Relaxed crystal structures

KCu3S3 (P4/nmm), relaxed in r2SCAN:
{"group": "P4/nmm", "origin": 1, "cell": {"a": 3.793, "c": 18.266}, "sites": [["Cu", "2a", 0, 0, 0], ["Cu", "4f", 0, 0, 0.3614], ["K", "2c", 0, 0.5, 0.8202], ["S", "2c", 0, 0.5, 0.0744], ["S", "2c", 0, 0.5, 0.286], ["S", "2c", 0, 0.5, 0.5684]]}

Cu8In2S9 (P-3m1), relaxed in r2SCAN:
{"group": "P-3m1", "cell": {"a": 3.789, "c": 28.748}, "sites": [["S", "1a", 0, 0, 0], ["Cu", "2d", "1/3", "2/3", 0.0316], ["Cu", "2c", 0, 0, 0.094], ["S", "2d", "1/3", "2/3", 0.111], ["Cu", "2d", "1/3", "2/3", 0.1944], ["S", "2d", "2/3", "1/3", 0.2142], ["Cu", "2d", "2/3", "1/3", 0.2925], ["S", "2c", 0, 0, 0.3162], ["In", "2c", 0, 0, 0.4001], ["S", "2d", "1/3", "2/3", 0.4416]]}

Bi2Cu8S9 (R-3m), relaxed in r2SCAN:
{"group": "R-3m", "cell": {"a": 3.803, "c": 85.998}, "sites": [["S", "3a", 0, 0, 0], ["Cu", "6c", 0, 0, 0.3437], ["Cu", "6c", 0, 0, 0.0316], ["S", "6c", 0, 0, 0.3702], ["Cu", "6c", 0, 0, 0.3979], ["S", "6c", 0, 0, 0.7379], ["Cu", "6c", 0, 0, 0.7636], ["S", "6c", 0, 0, 0.1065], ["Bi", "6c", 0, 0, 0.4633], ["S", "6c", 0, 0, 0.8146]]}

Bi2Cu3S5 (R-3m), relaxed in r2SCAN:
{"group": "R-3m", "cell": {"a": 3.895, "c": 97.205}, "sites": [["S", "3a", 0, 0, 0], ["Cu", "6c", 0, 0, 0.3417], ["Cu", "6c", 0, 0, 0.0277], ["S", "6c", 0, 0, 0.3652], ["Cu", "6c", 0, 0, 0.3888], ["S", "6c", 0, 0, 0.7292], ["Bi", "6c", 0, 0, 0.0833], ["S", "6c", 0, 0, 0.432], ["S", "6c", 0, 0, 0.7981], ["Bi", "6c", 0, 0, 0.1469], ["S", "3b", 0, 0, 0.5]]}

Na3Cu7S7 (R3m), relaxed in r2SCAN:
{"group": "R3m", "cell": {"a": 3.773, "c": 71.29}, "sites": [["S", "3a", 0, 0, 0], ["Cu", "3a", 0, 0, 0.6663], ["Na", "3a", 0, 0, 0.3634], ["S", "3a", 0, 0, 0.7217], ["Cu", "3a", 0, 0, 0.0649], ["Cu", "3a", 0, 0, 0.756], ["S", "3a", 0, 0, 0.0989], ["Na", "3a", 0, 0, 0.4582], ["S", "3a", 0, 0, 0.8182], ["Cu", "3a", 0, 0, 0.1605], ["Cu", "3a", 0, 0, 0.8515], ["S", "3a", 0, 0, 0.1948], ["Cu", "3a", 0, 0, 0.227], ["S", "3a", 0, 0, 0.9027], ["Cu", "3a", 0, 0, 0.9344], ["S", "3a", 0, 0, 0.6109], ["Na", "3a", 0, 0, 0.3023]]}

Na3Cu7S7 (R3m), relaxed in PBEsol:
{"group": "R3m", "cell": {"a": 3.74, "c": 71.135}, "sites": [["S", "3a", 0, 0, 0], ["Cu", "3a", 0, 0, 0.6664], ["Na", "3a", 0, 0, 0.3637], ["S", "3a", 0, 0, 0.7222], ["Cu", "3a", 0, 0, 0.0656], ["Cu", "3a", 0, 0, 0.7559], ["S", "3a", 0, 0, 0.0992], ["Na", "3a", 0, 0, 0.4585], ["S", "3a", 0, 0, 0.8186], ["Cu", "3a", 0, 0, 0.1613], ["Cu", "3a", 0, 0, 0.8514], ["S", "3a", 0, 0, 0.1952], ["Cu", "3a", 0, 0, 0.227], ["S", "3a", 0, 0, 0.9027], ["Cu", "3a", 0, 0, 0.9342], ["S", "3a", 0, 0, 0.6104], ["Na", "3a", 0, 0, 0.3021]]}

NaCu4S4 (P-3m1), relaxed in PBEsol:
{"group": "P-3m1", "cell": {"a": 3.759, "c": 12.01}, "sites": [["Na", "1a", 0, 0, 0], ["S", "2d", "1/3", "2/3", 0.1601], ["Cu", "2d", "2/3", "1/3", 0.1917], ["Cu", "2d", "1/3", "2/3", 0.3522], ["S", "2c", 0, 0, 0.4121]]}

Na3Cu7S7 (R3m), relaxed in r2SCAN:
{"group": "R3m", "cell": {"a": 3.779, "c": 70.212}, "sites": [["Na", "3a", 0, 0, 0.6667], ["S", "3a", 0, 0, 0.3606], ["Cu", "3a", 0, 0, 0.0368], ["Cu", "3a", 0, 0, 0.3948], ["S", "3a", 0, 0, 0.0714], ["Na", "3a", 0, 0, 0.7646], ["S", "3a", 0, 0, 0.4578], ["Cu", "3a", 0, 0, 0.1342], ["Cu", "3a", 0, 0, 0.4923], ["S", "3a", 0, 0, 0.1687], ["Na", "3a", 0, 0, 0.8616], ["S", "3a", 0, 0, 0.5552], ["Cu", "3a", 0, 0, 0.2305], ["Cu", "3a", 0, 0, 0.5893], ["S", "3a", 0, 0, 0.265], ["Cu", "3a", 0, 0, 0.2978], ["S", "3a", 0, 0, 0.9735]]}

Na3Cu7S7 (P-6m2), relaxed in r2SCAN:
{"group": "P-6m2", "cell": {"a": 3.769, "c": 23.726}, "sites": [["Na", "1e", "2/3", "1/3", 0], ["S", "2g", 0, 0, 0.0802], ["Cu", "2h", "1/3", "2/3", 0.1086], ["Cu", "2g", 0, 0, 0.1827], ["S", "2h", "1/3", "2/3", 0.2106], ["Na", "2i", "2/3", "1/3", 0.2917], ["S", "2g", 0, 0, 0.3702], ["Cu", "2h", "1/3", "2/3", 0.3991], ["S", "1d", "1/3", "2/3", 0.5], ["Cu", "1f", "2/3", "1/3", 0.5]]}

K2Cu8S7 (Imm2), relaxed in r2SCAN:
{"group": "Imm2", "cell": {"a": 3.822, "b": 3.824, "c": 41.627}, "sites": [["K", "2a", 0, 0, 0.5], ["S", "2a", 0, 0, 0.0487], ["Cu", "2b", 0, 0.5, 0.0775], ["Cu", "2b", 0, 0.5, 0.5819], ["S", "2a", 0, 0, 0.6139], ["Cu", "2b", 0, 0.5, 0.1444], ["S", "2a", 0, 0, 0.1749], ["Cu", "2b", 0, 0.5, 0.211], ["Cu", "2b", 0, 0.5, 0.7069], ["S", "2a", 0, 0, 0.7403], ["K", "2a", 0, 0, 0.2864], ["S", "2a", 0, 0, 0.833], ["Cu", "2b", 0, 0.5, 0.3663], ["Cu", "2b", 0, 0.5, 0.8619], ["S", "2a", 0, 0, 0.3975], ["Cu", "2b", 0, 0.5, 0.9302], ["S", "2a", 0, 0, 0.956]]}

K2Cu8S7 (P3m1), relaxed in r2SCAN:
{"group": "P3m1", "cell": {"a": 3.808, "c": 24.203}, "sites": [["K", "1c", "2/3", "1/3", 0], ["S", "1b", "1/3", "2/3", 0.0951], ["Cu", "1a", 0, 0, 0.1178], ["Cu", "1b", "1/3", "2/3", 0.1944], ["S", "1a", 0, 0, 0.2202], ["Cu", "1a", 0, 0, 0.3122], ["S", "1c", "2/3", "1/3", 0.3469], ["Cu", "1b", "1/3", "2/3", 0.3842], ["Cu", "1c", "2/3", "1/3", 0.4541], ["S", "1b", "1/3", "2/3", 0.4787], ["K", "1a", 0, 0, 0.5711], ["S", "1c", "2/3", "1/3", 0.6638], ["Cu", "1b", "1/3", "2/3", 0.6879], ["Cu", "1c", "2/3", "1/3", 0.7621], ["S", "1b", "1/3", "2/3", 0.7876], ["Cu", "1b", "1/3", "2/3", 0.8826], ["S", "1a", 0, 0, 0.9075]]}
